Relaxed structures from a DFT study of the reaction GeH2(g) + H* → GeH3* (insertion in a surface bond) at a surface Ge atom on H-covered Ge(111)

They can include metastable forms and reference structures, such as a clean host or a free molecule. Learned potentials proposed many of the starting structures, and made any amorphous part.

A slab (Ge73H20), relaxed in r2SCAN+rVV10 with the first 27 atoms held:
93
Lattice="12.0007 0 0 -6.0004 10.3929 0 0 0 30" pbc="T T F"
H 0 0 6
H 4 0 6
H 8.001 0 6
H -2 3.464 6
H 2 3.464 6
H 6 3.464 6
H -4 6.929 6
H 0 6.929 6
H 4 6.929 6
Ge 0 0 7.54
Ge 4 0 7.54
Ge 8.001 0 7.54
Ge -2 3.464 7.54
Ge 2 3.464 7.54
Ge 6 3.464 7.54
Ge -4 6.929 7.54
Ge 0 6.929 7.54
Ge 4 6.929 7.54
Ge 0 2.309 8.357
Ge 4 2.309 8.357
Ge 8.001 2.309 8.357
Ge -2 5.774 8.357
Ge 2 5.774 8.357
Ge 6 5.774 8.357
Ge -4 9.238 8.357
Ge 0 9.238 8.357
Ge 4 9.238 8.357
Ge 0.003 2.308 10.794
Ge 4.003 2.308 10.794
Ge 8.003 2.308 10.794
Ge -1.997 5.772 10.794
Ge 2.003 5.772 10.795
Ge 6.003 5.772 10.794
Ge -3.997 9.237 10.793
Ge 0.003 9.237 10.794
Ge 4.003 9.237 10.794
Ge 2.005 1.152 11.61
Ge 6.005 1.153 11.612
Ge 10.005 1.153 11.612
Ge 0.004 4.617 11.611
Ge 4.005 4.617 11.611
Ge 8.005 4.616 11.612
Ge -1.996 8.081 11.61
Ge 2.005 8.081 11.611
Ge 6.005 8.081 11.61
Ge 2.007 1.151 14.056
Ge 6.008 1.151 14.058
Ge 10.007 1.151 14.058
Ge 0.007 4.615 14.057
Ge 4.008 4.615 14.057
Ge 8.008 4.615 14.058
Ge -1.994 8.08 14.055
Ge 2.007 8.08 14.057
Ge 6.008 8.08 14.055
Ge -1.991 3.46 14.877
Ge 2.009 3.46 14.873
Ge 6.009 3.46 14.877
Ge -3.992 6.924 14.873
Ge 0.008 6.925 14.872
Ge 4.01 6.925 14.872
Ge -5.992 10.388 14.873
Ge -1.992 10.388 14.873
Ge 2.009 10.388 14.877
Ge -1.989 3.459 17.318
Ge 2.01 3.461 17.315
Ge 6.01 3.459 17.319
Ge -3.99 6.923 17.314
Ge 0.014 6.921 17.313
Ge 4.007 6.921 17.313
Ge -5.99 10.386 17.314
Ge -1.99 10.387 17.314
Ge 2.011 10.387 17.319
Ge 0.013 2.302 18.099
Ge 4.011 2.303 18.099
Ge 8.012 2.303 18.101
Ge -1.987 5.769 18.098
Ge 2.012 5.767 18.119
Ge 6.011 5.769 18.099
Ge -3.988 9.231 18.097
Ge 0.011 9.23 18.098
Ge 4.013 9.23 18.098
H 0.015 2.295 19.641
H 4.013 2.296 19.642
H 8.015 2.303 19.643
H -1.989 5.77 19.64
H 6.019 5.771 19.641
H -3.986 9.23 19.639
H 0.008 9.232 19.641
H 4.021 9.232 19.641
Ge 2.02 5.791 20.541
H 2.018 7.232 21.044
H 0.783 5.079 21.081
H 3.265 5.087 21.076

A slab (Ge73H20), relaxed in r2SCAN+rVV10 with the first 27 atoms held:
93
Lattice="12.0007 0 0 -6.0004 10.3929 0 0 0 30" pbc="T T F"
H 0 0 6
H 4 0 6
H 8.001 0 6
H -2 3.464 6
H 2 3.464 6
H 6 3.464 6
H -4 6.929 6
H 0 6.929 6
H 4 6.929 6
Ge 0 0 7.54
Ge 4 0 7.54
Ge 8.001 0 7.54
Ge -2 3.464 7.54
Ge 2 3.464 7.54
Ge 6 3.464 7.54
Ge -4 6.929 7.54
Ge 0 6.929 7.54
Ge 4 6.929 7.54
Ge 0 2.309 8.357
Ge 4 2.309 8.357
Ge 8.001 2.309 8.357
Ge -2 5.774 8.357
Ge 2 5.774 8.357
Ge 6 5.774 8.357
Ge -4 9.238 8.357
Ge 0 9.238 8.357
Ge 4 9.238 8.357
Ge 0.001 2.308 10.794
Ge 4.006 2.308 10.794
Ge 8.004 2.308 10.794
Ge -1.998 5.773 10.793
Ge 2.003 5.773 10.795
Ge 6.004 5.773 10.793
Ge -3.997 9.235 10.792
Ge 0.005 9.236 10.796
Ge 4.002 9.236 10.796
Ge 2.005 1.152 11.6
Ge 6.008 1.152 11.613
Ge 10.003 1.152 11.613
Ge 0.003 4.618 11.61
Ge 4.007 4.619 11.61
Ge 8.005 4.617 11.611
Ge -1.995 8.081 11.61
Ge 2.005 8.079 11.619
Ge 6.004 8.081 11.61
Ge 2.008 1.147 14.041
Ge 6.012 1.149 14.06
Ge 10.004 1.149 14.06
Ge 0.003 4.616 14.056
Ge 4.012 4.616 14.056
Ge 8.008 4.615 14.058
Ge -1.994 8.08 14.055
Ge 2.008 8.077 14.069
Ge 6.009 8.08 14.056
Ge 2.009 3.456 14.849
Ge -1.993 3.458 14.876
Ge 6.011 3.458 14.877
Ge -3.991 6.923 14.875
Ge 0.004 6.923 14.883
Ge 4.014 6.923 14.885
Ge -5.989 10.39 14.865
Ge -1.993 10.39 14.865
Ge 2.009 10.384 14.892
Ge 2.011 3.45 17.284
Ge -1.99 3.454 17.318
Ge 6.013 3.453 17.318
Ge -3.989 6.927 17.317
Ge -0.022 6.938 17.333
Ge 4.045 6.937 17.336
Ge -5.988 10.39 17.301
Ge -1.992 10.39 17.302
Ge 2.011 10.379 17.338
Ge 0.017 2.304 18.091
Ge 4.008 2.304 18.092
Ge 8.014 2.299 18.107
Ge -2.002 5.758 18.113
Ge 2.011 5.789 18.053
Ge 6.029 5.756 18.114
Ge -3.989 9.238 18.093
Ge -0.001 9.246 18.12
Ge 4.025 9.246 18.123
H 0.035 2.304 19.632
H 3.996 2.304 19.633
H 8.017 2.31 19.648
H 2.01 5.208 19.634
H -3.986 9.242 19.634
H -2.003 5.759 19.653
H 6.04 5.757 19.654
H -0.048 9.276 19.656
H 4.079 9.279 19.659
Ge 2.046 6.764 20.544
H 0.883 5.981 21.25
H 3.239 5.976 21.194
